Relaxed point defects in LuAlTe3 (C2/m)

Each is one defect in a periodic cell, named by the atoms that it adds and removes. Nearby atoms may have rearranged, and its site needn't be the most stable one. Unless it was free, the lattice is the bulk crystal's, which may come from another functional.

One Te vacancy (Al12Lu12Te35), relaxed in HSE06+D3(BJ):
59
Lattice="7.2663 -6.3402 8.1833 7.2663 6.3402 8.1833 -11.1129 6.3402 7.8865" pbc="T T T"
Lu 1.996 2.261 3.058
Te 2.24 0 4.936
Te -1.049 2.148 5.516
Lu -4.088 2.124 5.824
Lu 5.146 -4.227 5.892
Lu 5.146 4.227 5.892
Al 0.114 0 6.53
Al 0.095 4.251 6.63
Te -5.07 4.413 7.419
Te 4.244 -1.951 7.547
Te 4.244 1.951 7.547
Te 1.161 4.068 8.948
Te 0.904 0 8.96
Te -2.492 2.132 9.456
Te 6.764 -4.27 9.65
Te 6.764 4.27 9.65
Al -4.018 4.252 9.758
Al 5.248 -2.107 9.91
Al 5.248 2.107 9.91
Al 5.149 6.34 9.923
Lu 0.27 6.34 10.611
Lu 0.142 2.091 10.925
Te -2.817 6.34 10.889
Te 6.451 0 10.982
Lu 9.263 4.079 11.241
Te -6.044 4.158 11.457
Te -6.044 8.522 11.457
Te 3.242 -2.288 11.619
Te 3.242 2.288 11.619
Te 3.272 6.34 11.76
Te 0.227 4.339 12.915
Te 0.227 8.342 12.915
Te 0.232 0 13.004
Te 9.377 -1.879 13.095
Te 9.377 1.879 13.095
Lu 3.218 0 13.54
Lu -5.709 6.34 13.503
Te -3.012 2.096 13.563
Te -3.012 10.584 13.563
Te 6.218 4.192 13.699
Lu 3.178 4.216 14.007
Al -1.818 4.144 14.571
Al -1.818 8.536 14.571
Al 7.361 2.089 14.814
Te 5.79 0 15.118
Te -3.187 6.34 15.068
Al -1.721 0 15.336
Te 2.197 1.927 15.602
Te 1.967 6.34 15.659
Te 11.266 0 15.801
Te -0.823 3.908 16.959
Te -0.823 8.772 16.959
Te 8.428 2.272 17.131
Te 4.774 4.208 17.639
Al 3.248 2.088 17.941
Al 3.226 6.34 17.901
Lu -1.618 6.34 18.493
Lu 7.408 4.249 19.109
Te 1.315 6.34 19.708
